Relaxed structures: Fd-3m LaNi2(111) on P6/mmm TiB2(0001)

1 cell of LaNi2(111) on 3 of TiB2(0001), with [1-10] along [1-100]; the film is strained by +1.9% and +1.9% in the plane and −2.0% along its normal. The learned potential PET-MAD placed the film on the substrate, for up to three pairs of terminations. DFT then relaxed up to 6 Å on each side of the interface, with the rest of the substrate held and the rest of the film rigid, and the same atoms of each slab alone.

The interface (24 B, 6 La, 12 Ni and 12 Ti atoms), relaxed in r2SCAN+rVV10:
54
Lattice="0 5.2419 0 -4.5396 -2.621 0 0 0 38.4" pbc="T T F"
Ti -3.029 0 7.012
Ti -0.003 0 7.012
Ti -1.516 2.621 7.012
B -3.029 -1.748 8.584
B -1.516 -0.875 8.584
B -1.515 0.873 8.584
B -3.029 1.746 8.584
B -0.002 1.746 8.584
B -0.002 3.494 8.584
Ti -3.027 0 10.213
Ti -0.001 0 10.213
Ti -1.514 2.621 10.213
B -3.026 -1.747 11.806
B -1.513 -0.874 11.806
B -1.513 0.874 11.806
B -3.026 1.747 11.806
B 0 1.747 11.806
B 0 3.495 11.806
Ti -3.026 0 13.416
Ti 0 0 13.416
Ti -1.513 2.621 13.416
B -3.025 -1.746 15.02
B -4.539 -0.872 15.02
B -1.515 -0.872 15.02
B -4.537 0.873 15.02
B -1.513 0.873 15.02
B -3.027 1.747 15.02
Ti -3.026 0.001 16.635
Ti 0 0 16.637
Ti -1.512 2.623 16.631
B -1.515 0.881 18.199
B -3.018 1.75 18.199
B -0.003 1.754 18.197
B -3.019 3.495 18.197
B -0.003 3.49 18.2
B -1.515 4.363 18.199
Ni -3.024 0.004 19.49
La -4.535 -2.611 20.308
Ni -2.265 -1.305 21.796
Ni -2.262 1.326 21.799
Ni -0.001 2.629 21.796
La 0 0.007 23.376
Ni -1.512 2.63 23.814
La -3.022 0.014 24.231
Ni -0.753 1.316 25.864
Ni -3.03 2.628 25.864
Ni -0.76 3.935 25.86
La -3.029 0.005 27.421
Ni 0 0.004 27.898
La -1.514 2.626 28.34
Ni -3.792 -1.33 29.934
Ni -1.481 0.005 29.939
Ni -3.793 1.346 29.938
La -1.505 2.632 31.423

The strained slab of Fd-3m LaNi2(111) alone (6 La and 12 Ni atoms), relaxed in r2SCAN+rVV10:
18
Lattice="0 5.2419 0 -4.5396 -2.621 0 0 0 25.6" pbc="T T F"
La -0.002 0.014 6.993
Ni -3.024 0.016 7.15
Ni -2.225 1.399 8.862
Ni -0.073 2.642 8.863
Ni -2.225 3.883 8.862
La -4.531 -2.596 10.332
Ni -1.504 2.647 10.913
La -3.012 0.034 11.342
Ni -0.746 1.333 12.934
Ni -3.023 2.644 12.934
Ni -0.752 3.951 12.93
La -3.021 0.022 14.49
Ni -4.533 -2.601 14.967
La -1.507 2.642 15.41
Ni -3.785 -1.314 17.004
Ni -1.473 0.021 17.009
Ni -3.786 1.362 17.007
La -1.497 2.648 18.493

The interface (24 B, 6 La, 12 Ni and 12 Ti atoms), relaxed in r2SCAN+rVV10:
54
Lattice="0 5.2419 0 -4.5396 -2.621 0 0 0 38.4" pbc="T T F"
B -1.516 0.871 6.783
B -3.028 1.745 6.782
B -0.001 1.745 6.782
B -3.029 3.492 6.783
B -0.003 3.492 6.783
B -1.514 4.366 6.782
Ti -3.028 -0.002 8.278
Ti -1.515 2.619 8.278
Ti -0.002 5.24 8.278
B -1.514 0.873 9.916
B -3.027 1.746 9.916
B 0 1.746 9.916
B -3.027 3.494 9.916
B 0 3.494 9.916
B -1.513 4.367 9.916
Ti -3.026 0 11.517
Ti 0 0 11.517
Ti -1.513 2.621 11.517
B -3.026 -1.747 13.127
B -1.513 -0.874 13.127
B -1.513 0.874 13.127
B -3.026 1.747 13.127
B 0 1.747 13.127
B 0 3.495 13.127
Ti -3.027 0.004 14.733
Ti -1.511 2.618 14.733
Ti -0.003 5.239 14.732
B -3.027 3.494 16.328
B -1.514 0.873 16.366
B -3.03 1.743 16.354
B -0.002 1.751 16.356
B 0 3.494 16.355
B -1.51 4.367 16.355
Ti -4.504 -2.583 17.907
Ti -3.01 -0.057 17.909
Ti -1.568 2.637 17.904
Ni -3.026 3.481 19.948
La -0.01 3.476 20.502
Ni -2.28 -0.419 21.991
Ni -0.041 0.833 21.986
Ni -2.251 2.149 21.987
La -0.018 3.46 23.594
Ni -1.531 0.842 24.041
La -3.043 3.465 24.449
Ni -3.05 0.84 26.084
Ni -0.78 2.147 26.081
Ni -0.773 4.77 26.085
La -3.049 3.459 27.641
Ni -0.02 3.458 28.118
La -1.534 0.838 28.56
Ni -3.813 -0.442 30.158
Ni -3.812 2.123 30.155
Ni -1.501 3.459 30.16
La -1.525 0.844 31.644
